Relaxed surfaces of Ti3C2 (P63/mmc)

Miller indices refer to the conventional cell with roughly a = 3.1 Å, c = 15.1 Å. A slab's termination, or an adsorbate's site, needn't be the most stable one. Unless it was free, the lattice is the bulk crystal's, which may come from another functional.

A (0001) slab (4 C and 6 Ti atoms), relaxed in r2SCAN with the first 4 atoms held:
10
Lattice="3.0642 0 0 -1.5321 2.6537 0 0 0 26.9721" pbc="T T F"
C 0 1.769 11.003
Ti 1.532 0.885 12.061
Ti 1.532 0.885 14.911
C 0 1.769 15.969
Ti 0 1.769 7.365
C 1.532 0.885 8.389
Ti 0 0 9.711
Ti 0 0 17.261
C 1.532 0.885 18.583
Ti 0 1.769 19.607
